Relaxed structures from a DFT study of HNMe2 adsorbed on bare hexagonal La2O3(0001)

They can include metastable forms and reference structures, such as a clean host or a free molecule. Learned potentials proposed many of the starting structures, and made any amorphous part.

A slab (C2H7La36NO54), relaxed in r2SCAN+rVV10 with the first 45 atoms held:
100
Lattice="11.7859 0 0 -5.893 10.2069 0 0 0 31" pbc="T T F"
O 1.963 1.134 5
O 5.891 1.134 5
O 9.82 1.134 5
O -0.001 4.536 5
O 3.927 4.536 5
O 7.856 4.536 5
O -1.966 7.938 5
O 1.963 7.938 5
O 5.891 7.938 5
La -0.001 2.267 5.603
La 3.928 2.267 5.603
La 7.856 2.267 5.603
La -1.965 5.67 5.603
La 1.963 5.67 5.603
La 5.892 5.67 5.603
La -3.93 9.072 5.603
La -0.001 9.072 5.603
La 3.928 9.072 5.603
O 3.926 0 7.106
O 7.855 0 7.106
O 11.784 0 7.106
O 1.962 3.402 7.106
O 5.891 3.402 7.106
O 9.819 3.402 7.106
O -0.002 6.805 7.106
O 3.926 6.805 7.106
O 7.855 6.805 7.106
La 1.96 1.131 8.585
La 5.888 1.131 8.585
La 9.817 1.131 8.585
La -0.005 4.533 8.585
La 3.924 4.533 8.585
La 7.853 4.533 8.585
La -1.969 7.936 8.585
La 1.96 7.936 8.585
La 5.888 7.936 8.585
O -0.004 2.265 9.241
O 3.924 2.265 9.241
O 7.853 2.265 9.241
O -1.968 5.668 9.241
O 1.96 5.668 9.241
O 5.889 5.668 9.241
O -3.933 9.07 9.241
O -0.004 9.07 9.241
O 3.924 9.07 9.241
O 1.962 1.131 11.028
O 5.887 1.131 11.03
O 9.817 1.131 11.021
O -0.002 4.535 11.03
O 3.923 4.535 11.033
O 7.851 4.535 11.028
O -1.97 7.938 11.011
O 1.959 7.933 11.031
O 5.889 7.934 11.028
La -0.005 2.264 11.679
La 3.924 2.268 11.691
La 7.854 2.266 11.679
La -1.969 5.676 11.678
La 1.961 5.667 11.691
La 5.887 5.666 11.689
La -3.928 9.067 11.678
La -0.012 9.066 11.678
La 3.925 9.071 11.679
O -3.918 6.812 13.148
O -0.029 6.815 13.142
O -1.971 10.187 13.149
O 7.865 0.001 13.174
O 11.773 0 13.171
O 1.939 3.379 13.167
O 5.914 3.385 13.167
O 9.817 3.39 13.171
O 3.928 6.831 13.17
La 1.952 1.13 14.649
La 5.898 1.13 14.649
La -0.017 4.526 14.648
La 1.962 7.95 14.648
La 5.888 7.946 14.649
La 9.817 1.131 14.684
La 3.919 4.538 14.736
La 7.859 4.527 14.651
La -1.969 7.937 14.663
O 1.92 5.688 15.246
O 3.929 2.229 15.263
O -0.005 2.265 15.297
O 7.852 2.266 15.301
O -1.969 5.667 15.271
O 5.923 5.683 15.265
O -3.936 9.072 15.271
O -0.003 9.07 15.269
O 3.926 9.07 15.299
N 3.925 4.568 17.453
H 4.752 6.484 17.554
H 2.954 2.731 17.659
H 4.822 4.142 17.664
H 1.896 4.155 17.688
H 2.982 6.411 17.66
C 2.855 3.753 18.024
C 3.911 5.933 17.975
H 2.862 3.753 19.122
H 3.968 5.968 19.071

A slab (C2H7La36NO54), relaxed in r2SCAN+rVV10 with the first 45 atoms held:
100
Lattice="11.7859 0 0 -5.893 10.2069 0 0 0 31" pbc="T T F"
O 1.963 1.134 5
O 5.891 1.134 5
O 9.82 1.134 5
O -0.001 4.536 5
O 3.927 4.536 5
O 7.856 4.536 5
O -1.966 7.938 5
O 1.963 7.938 5
O 5.891 7.938 5
La -0.001 2.267 5.603
La 3.928 2.267 5.603
La 7.856 2.267 5.603
La -1.965 5.67 5.603
La 1.963 5.67 5.603
La 5.892 5.67 5.603
La -3.93 9.072 5.603
La -0.001 9.072 5.603
La 3.928 9.072 5.603
O 3.926 0 7.106
O 7.855 0 7.106
O 11.784 0 7.106
O 1.962 3.402 7.106
O 5.891 3.402 7.106
O 9.819 3.402 7.106
O -0.002 6.805 7.106
O 3.926 6.805 7.106
O 7.855 6.805 7.106
La 1.96 1.131 8.585
La 5.888 1.131 8.585
La 9.817 1.131 8.585
La -0.005 4.533 8.585
La 3.924 4.533 8.585
La 7.853 4.533 8.585
La -1.969 7.936 8.585
La 1.96 7.936 8.585
La 5.888 7.936 8.585
O -0.004 2.265 9.241
O 3.924 2.265 9.241
O 7.853 2.265 9.241
O -1.968 5.668 9.241
O 1.96 5.668 9.241
O 5.889 5.668 9.241
O -3.933 9.07 9.241
O -0.004 9.07 9.241
O 3.924 9.07 9.241
O 1.961 1.13 11.034
O 5.887 1.134 11.028
O 9.818 1.132 11.029
O -0.006 4.532 11.028
O 3.925 4.532 11.03
O 7.854 4.532 11.009
O -1.971 7.936 11.031
O 1.961 7.936 11.021
O 5.89 7.938 11.031
La -0.002 2.265 11.69
La 3.922 2.264 11.692
La 7.852 2.272 11.678
La -1.976 5.663 11.678
La 1.959 5.668 11.678
La 5.897 5.663 11.678
La -3.933 9.071 11.691
La -0.003 9.071 11.678
La 3.923 9.071 11.679
O 5.91 3.412 13.146
O 9.801 3.405 13.149
O 7.851 6.77 13.142
O 1.953 3.431 13.165
O 0.006 6.809 13.174
O 3.916 6.808 13.176
O -1.938 10.192 13.166
O 1.957 10.196 13.173
O 5.864 10.195 13.17
La 9.809 1.128 14.649
La 3.921 4.547 14.649
La -1.953 7.928 14.646
La 5.875 7.931 14.648
La 1.958 1.124 14.733
La 5.895 1.123 14.651
La -0.001 4.541 14.651
La 7.851 4.534 14.665
La 1.96 7.937 14.683
O -3.928 9.024 15.242
O -0.035 2.286 15.27
O 3.951 2.289 15.253
O 7.851 2.263 15.272
O -1.967 5.667 15.269
O 1.96 5.668 15.302
O 5.886 5.67 15.274
O -0.004 9.071 15.302
O 3.924 9.073 15.298
H -0.13 0.674 17.529
N 1.916 1.107 17.453
H 3.974 1.37 17.681
H 1.744 2.087 17.655
H -4.941 9.483 17.671
H -2.473 9.894 17.717
C 0.801 0.315 17.968
C 3.191 0.705 18.043
H 0.721 0.359 19.063
H 3.172 0.717 19.141

A slab (C2H7La36NO54), relaxed in r2SCAN+rVV10 with the first 45 atoms held:
100
Lattice="11.7859 0 0 -5.893 10.2069 0 0 0 31" pbc="T T F"
O 1.963 1.134 5
O 5.891 1.134 5
O 9.82 1.134 5
O -0.001 4.536 5
O 3.927 4.536 5
O 7.856 4.536 5
O -1.966 7.938 5
O 1.963 7.938 5
O 5.891 7.938 5
La -0.001 2.267 5.603
La 3.928 2.267 5.603
La 7.856 2.267 5.603
La -1.965 5.67 5.603
La 1.963 5.67 5.603
La 5.892 5.67 5.603
La -3.93 9.072 5.603
La -0.001 9.072 5.603
La 3.928 9.072 5.603
O 3.926 0 7.106
O 7.855 0 7.106
O 11.784 0 7.106
O 1.962 3.402 7.106
O 5.891 3.402 7.106
O 9.819 3.402 7.106
O -0.002 6.805 7.106
O 3.926 6.805 7.106
O 7.855 6.805 7.106
La 1.96 1.131 8.585
La 5.888 1.131 8.585
La 9.817 1.131 8.585
La -0.005 4.533 8.585
La 3.924 4.533 8.585
La 7.853 4.533 8.585
La -1.969 7.936 8.585
La 1.96 7.936 8.585
La 5.888 7.936 8.585
O -0.004 2.265 9.241
O 3.924 2.265 9.241
O 7.853 2.265 9.241
O -1.968 5.668 9.241
O 1.96 5.668 9.241
O 5.889 5.668 9.241
O -3.933 9.07 9.241
O -0.004 9.07 9.241
O 3.924 9.07 9.241
O 1.962 1.132 11.031
O 5.886 1.132 11.03
O 9.817 1.132 11.021
O -0.003 4.535 11.029
O 3.924 4.533 11.033
O 7.851 4.535 11.029
O -1.969 7.935 11.009
O 1.959 7.934 11.029
O 5.889 7.934 11.029
La -0.005 2.265 11.679
La 3.924 2.267 11.691
La 7.854 2.265 11.679
La -1.969 5.675 11.678
La 1.962 5.667 11.69
La 5.886 5.667 11.691
La -3.925 9.065 11.678
La -0.012 9.066 11.678
La 3.924 9.07 11.679
O -3.913 6.811 13.147
O -0.024 6.811 13.147
O -1.969 10.177 13.143
O 7.863 0.004 13.174
O 11.772 0.003 13.174
O 1.935 3.388 13.169
O 5.915 3.388 13.168
O 9.816 3.391 13.173
O 3.923 6.833 13.165
La 1.947 1.126 14.648
La 5.901 1.126 14.648
La -0.012 4.527 14.648
La 7.86 4.527 14.649
La 5.885 7.946 14.65
La 9.817 1.131 14.683
La 3.924 4.527 14.736
La -1.969 7.936 14.665
La 1.963 7.946 14.65
O 3.925 2.221 15.25
O -0.005 2.267 15.298
O 7.853 2.267 15.299
O -1.969 5.664 15.272
O 1.929 5.69 15.261
O 5.918 5.69 15.26
O -3.935 9.071 15.271
O -0.003 9.071 15.271
O 3.924 9.069 15.303
N 3.916 4.519 17.456
H 1.835 4.394 17.599
H 5.997 4.481 17.621
H 2.697 2.844 17.674
H 5.202 2.897 17.682
H 3.894 5.511 17.669
C 2.714 3.887 17.997
C 5.137 3.936 18.009
H 2.681 3.911 19.095
H 5.156 3.956 19.106

A slab (C2H7La36NO54), relaxed in r2SCAN+rVV10 with the first 45 atoms held:
100
Lattice="11.7859 0 0 -5.893 10.2069 0 0 0 31" pbc="T T F"
O 1.963 1.134 5
O 5.891 1.134 5
O 9.82 1.134 5
O -0.001 4.536 5
O 3.927 4.536 5
O 7.856 4.536 5
O -1.966 7.938 5
O 1.963 7.938 5
O 5.891 7.938 5
La -0.001 2.267 5.603
La 3.928 2.267 5.603
La 7.856 2.267 5.603
La -1.965 5.67 5.603
La 1.963 5.67 5.603
La 5.892 5.67 5.603
La -3.93 9.072 5.603
La -0.001 9.072 5.603
La 3.928 9.072 5.603
O 3.926 0 7.106
O 7.855 0 7.106
O 11.784 0 7.106
O 1.962 3.402 7.106
O 5.891 3.402 7.106
O 9.819 3.402 7.106
O -0.002 6.805 7.106
O 3.926 6.805 7.106
O 7.855 6.805 7.106
La 1.96 1.131 8.585
La 5.888 1.131 8.585
La 9.817 1.131 8.585
La -0.005 4.533 8.585
La 3.924 4.533 8.585
La 7.853 4.533 8.585
La -1.969 7.936 8.585
La 1.96 7.936 8.585
La 5.888 7.936 8.585
O -0.004 2.265 9.241
O 3.924 2.265 9.241
O 7.853 2.265 9.241
O -1.968 5.668 9.241
O 1.96 5.668 9.241
O 5.889 5.668 9.241
O -3.933 9.07 9.241
O -0.004 9.07 9.241
O 3.924 9.07 9.241
O 1.961 1.13 11.034
O 5.887 1.134 11.028
O 9.818 1.132 11.029
O -0.006 4.532 11.028
O 3.924 4.531 11.03
O 7.854 4.532 11.009
O -1.971 7.936 11.031
O 1.961 7.936 11.022
O 5.891 7.938 11.031
La -0.002 2.265 11.69
La 3.922 2.264 11.692
La 7.853 2.272 11.678
La -1.976 5.663 11.678
La 1.959 5.668 11.679
La 5.897 5.663 11.678
La -3.933 9.071 11.692
La -0.004 9.071 11.679
La 3.923 9.07 11.679
O 5.91 3.412 13.147
O 9.802 3.405 13.149
O 7.851 6.77 13.142
O 1.953 3.431 13.165
O 0.005 6.809 13.174
O 3.916 6.808 13.176
O -1.938 10.192 13.166
O 1.957 10.195 13.173
O 5.863 10.196 13.171
La 3.921 4.546 14.649
La -1.953 7.928 14.647
La 5.875 7.931 14.649
La 1.958 1.124 14.736
La 5.895 1.123 14.651
La 9.81 1.128 14.65
La -0.001 4.541 14.652
La 7.851 4.534 14.665
La 1.96 7.936 14.684
O -3.928 9.024 15.243
O -0.035 2.286 15.272
O 3.952 2.289 15.254
O 7.851 2.263 15.272
O -1.967 5.667 15.27
O 1.96 5.667 15.302
O 5.886 5.67 15.274
O -0.004 9.071 15.302
O 3.924 9.073 15.298
H -0.131 0.687 17.533
N 1.918 1.103 17.456
H 3.98 1.346 17.682
H 1.756 2.084 17.661
H -4.953 9.487 17.674
H -2.483 9.876 17.716
C 0.797 0.32 17.973
C 3.191 0.688 18.044
H 0.719 0.364 19.067
H 3.174 0.699 19.142

A slab (C2H7La36NO54), relaxed in r2SCAN+rVV10 with the first 45 atoms held:
100
Lattice="11.7859 0 0 -5.893 10.2069 0 0 0 31" pbc="T T F"
O 1.963 1.134 5
O 5.891 1.134 5
O 9.82 1.134 5
O -0.001 4.536 5
O 3.927 4.536 5
O 7.856 4.536 5
O -1.966 7.938 5
O 1.963 7.938 5
O 5.891 7.938 5
La -0.001 2.267 5.603
La 3.928 2.267 5.603
La 7.856 2.267 5.603
La -1.965 5.67 5.603
La 1.963 5.67 5.603
La 5.892 5.67 5.603
La -3.93 9.072 5.603
La -0.001 9.072 5.603
La 3.928 9.072 5.603
O 3.926 0 7.106
O 7.855 0 7.106
O 11.784 0 7.106
O 1.962 3.402 7.106
O 5.891 3.402 7.106
O 9.819 3.402 7.106
O -0.002 6.805 7.106
O 3.926 6.805 7.106
O 7.855 6.805 7.106
La 1.96 1.131 8.585
La 5.888 1.131 8.585
La 9.817 1.131 8.585
La -0.005 4.533 8.585
La 3.924 4.533 8.585
La 7.853 4.533 8.585
La -1.969 7.936 8.585
La 1.96 7.936 8.585
La 5.888 7.936 8.585
O -0.004 2.265 9.241
O 3.924 2.265 9.241
O 7.853 2.265 9.241
O -1.968 5.668 9.241
O 1.96 5.668 9.241
O 5.889 5.668 9.241
O -3.933 9.07 9.241
O -0.004 9.07 9.241
O 3.924 9.07 9.241
O 1.962 1.126 11.029
O 5.891 1.135 11.022
O 9.813 1.132 11.025
O -0.002 4.534 11.025
O 3.919 4.535 11.031
O 7.856 4.528 11.018
O -1.971 7.938 11.035
O 1.96 7.933 11.028
O 5.892 7.939 11.028
La -0.004 2.263 11.682
La 3.925 2.263 11.684
La 7.851 2.268 11.679
La -1.971 5.664 11.681
La 1.956 5.668 11.682
La 5.894 5.666 11.682
La -3.935 9.07 11.691
La -0.003 9.075 11.68
La 3.926 9.071 11.681
O 7.85 6.761 13.148
O 3.952 0.019 13.153
O 11.76 0.007 13.156
O -1.955 3.396 13.163
O 1.943 3.385 13.172
O 5.89 3.415 13.157
O -0.006 6.805 13.166
O 3.932 6.809 13.173
O 1.958 10.202 13.161
La 9.802 1.133 14.643
La -1.949 7.922 14.644
La 1.973 1.136 14.674
La 5.887 1.13 14.662
La -0.004 4.523 14.672
La 3.93 4.542 14.66
La 7.849 4.543 14.668
La 1.958 7.935 14.665
La 5.875 7.938 14.672
O 7.848 2.269 15.25
O -3.917 9.059 15.184
O -0.012 2.253 15.297
O 3.932 2.278 15.259
O -1.964 5.665 15.266
O 1.959 5.664 15.263
O 5.886 5.676 15.281
O -0.004 9.069 15.27
O 3.915 9.078 15.273
H 0.171 1.082 17.062
H 2.599 0.295 17.425
H -5.06 8.816 17.503
H 2.165 1.999 17.761
N 0.545 0.687 17.92
H 5.051 9.334 17.855
C 1.961 0.962 18.038
C 6.1 9.498 18.108
H 2.287 0.831 19.074
H 6.244 9.22 19.156
